Relaxed crystal structures

SrCaHf2O6 (Imm2), relaxed in r2SCAN0:
{"group": "Imm2", "cell": {"a": 5.74, "b": 8.017, "c": 5.709}, "sites": [["Sr", "2a", 0, 0, 0], ["Ca", "2b", 0, 0.5, 0.0332], ["Hf", "4d", 0, 0.2501, 0.5108], ["O", "2a", 0, 0, 0.4261], ["O", "2b", 0, 0.5, 0.6172], ["O", "8e", 0.2416, 0.3028, 0.2503]]}

CaSiO3 (Pm-3m), relaxed in r2SCAN0:
{"group": "Pm-3m", "cell": {"a": 3.549}, "sites": [["Ca", "1b", 0.5, 0.5, 0.5], ["Si", "1a", 0, 0, 0], ["O", "3d", 0.5, 0, 0]]}

KCaF3 (R3c), relaxed in r2SCAN0:
{"group": "R3c", "cell": {"a": 6.193, "c": 14.969}, "sites": [["K", "6a", 0, 0, 0.268], ["Ca", "6a", 0, 0, 0.0092], ["F", "18b", 0.4276, 0.0055, 0.2559]]}

KCaF3 (R-3c), relaxed in r2SCAN0:
{"group": "R-3c", "cell": {"a": 6.199, "c": 14.923}, "sites": [["K", "6a", 0, 0, 0.25], ["Ca", "6b", 0, 0, 0], ["F", "18e", 0.4253, 0, 0.25]]}

LiCaF3 (C2221), relaxed in r2SCAN0:
{"group": "C222_1", "cell": {"a": 3.88, "b": 15.73, "c": 3.85}, "sites": [["Li", "4a", 0.7254, 0, 0], ["Ca", "4b", 0, 0.8349, 0.25], ["F", "4b", 0, 0.0732, 0.25], ["F", "4b", 0, 0.4203, 0.25], ["F", "4b", 0, 0.2485, 0.25]]}

CsKCa2F6 (Imm2), relaxed in r2SCAN0:
{"group": "Imm2", "cell": {"a": 6.299, "b": 8.851, "c": 6.278}, "sites": [["Cs", "2a", 0, 0, 0], ["K", "2b", 0, 0.5, 0.0136], ["Ca", "4d", 0, 0.2509, 0.5003], ["F", "2a", 0, 0, 0.4713], ["F", "2b", 0, 0.5, 0.5717], ["F", "8e", 0.2365, 0.2778, 0.2361]]}

Na2CaMgF6 (R3), relaxed in r2SCAN0:
{"group": "R3", "cell": {"a": 5.549, "c": 14.433}, "sites": [["Na", "3a", 0, 0, 0.285], ["Na", "3a", 0, 0, 0.7885], ["Ca", "3a", 0, 0, 0.0024], ["Mg", "3a", 0, 0, 0.4978], ["F", "9b", 0.307, 0.3749, 0.077], ["F", "9b", 0.7174, 0.6612, 0.9016]]}

Li2CaMgF6 (R3), relaxed in r2SCAN0:
{"group": "R3", "cell": {"a": 5.168, "c": 14.053}, "sites": [["Li", "3a", 0, 0, 0.285], ["Li", "3a", 0, 0, 0.7917], ["Ca", "3a", 0, 0, 0.0043], ["Mg", "3a", 0, 0, 0.494], ["F", "9b", 0.3768, 0.3997, 0.0678], ["F", "9b", 0.6754, 0.6743, 0.8939]]}

RbCaF3 (I4/mcm), relaxed in r2SCAN0:
{"group": "I4/mcm", "cell": {"a": 6.234, "c": 8.919}, "sites": [["Rb", "4b", 0, 0.5, 0.25], ["Ca", "4c", 0, 0, 0], ["F", "4a", 0, 0, 0.25], ["F", "8h", 0.2132, 0.7132, 0]]}

CsRbCa2F6 (Fm-3m), relaxed in r2SCAN0:
{"group": "Fm-3m", "cell": {"a": 8.943}, "sites": [["Cs", "4a", 0, 0, 0], ["Rb", "4b", 0.5, 0.5, 0.5], ["Ca", "8c", 0.25, 0.25, 0.25], ["F", "24d", 0, 0.25, 0.25]]}

Li2CaBeF6 (F222), relaxed in r2SCAN0:
{"group": "F222", "cell": {"a": 10.445, "b": 4.132, "c": 10.341}, "sites": [["Be", "4a", 0, 0, 0], ["Li", "8e", 0.3311, 0, 0], ["Ca", "4c", 0.25, 0.25, 0.25], ["F", "16k", 0.083, 0.2135, 0.0912], ["F", "8h", 0.25, 0.25, 0.8775]]}

CsKCa2F6 (R32), relaxed in r2SCAN0:
{"group": "R32", "cell": {"a": 6.282, "c": 15.39}, "sites": [["Cs", "3a", 0, 0, 0], ["K", "3b", 0, 0, 0.5], ["Ca", "6c", 0, 0, 0.2494], ["F", "9d", 0.4784, 0, 0], ["F", "9e", 0.5579, 0, 0.5]]}

CsKCa2F6 (P4/mmm), relaxed in r2SCAN0:
{"group": "P4/mmm", "cell": {"a": 4.452, "c": 8.904}, "sites": [["Cs", "1a", 0, 0, 0], ["K", "1b", 0, 0, 0.5], ["Ca", "2h", 0.5, 0.5, 0.254], ["F", "1c", 0.5, 0.5, 0], ["F", "1d", 0.5, 0.5, 0.5], ["F", "4i", 0, 0.5, 0.2599]]}

CsKCa2F6 (Cmmm), relaxed in r2SCAN0:
{"group": "Cmmm", "cell": {"a": 8.904, "b": 8.915, "c": 4.449}, "sites": [["Cs", "2d", 0, 0, 0.5], ["K", "2c", 0.5, 0, 0.5], ["Ca", "4e", 0.25, 0.25, 0], ["F", "4f", 0.25, 0.25, 0.5], ["F", "4g", 0.2637, 0, 0], ["F", "4i", 0, 0.2487, 0]]}
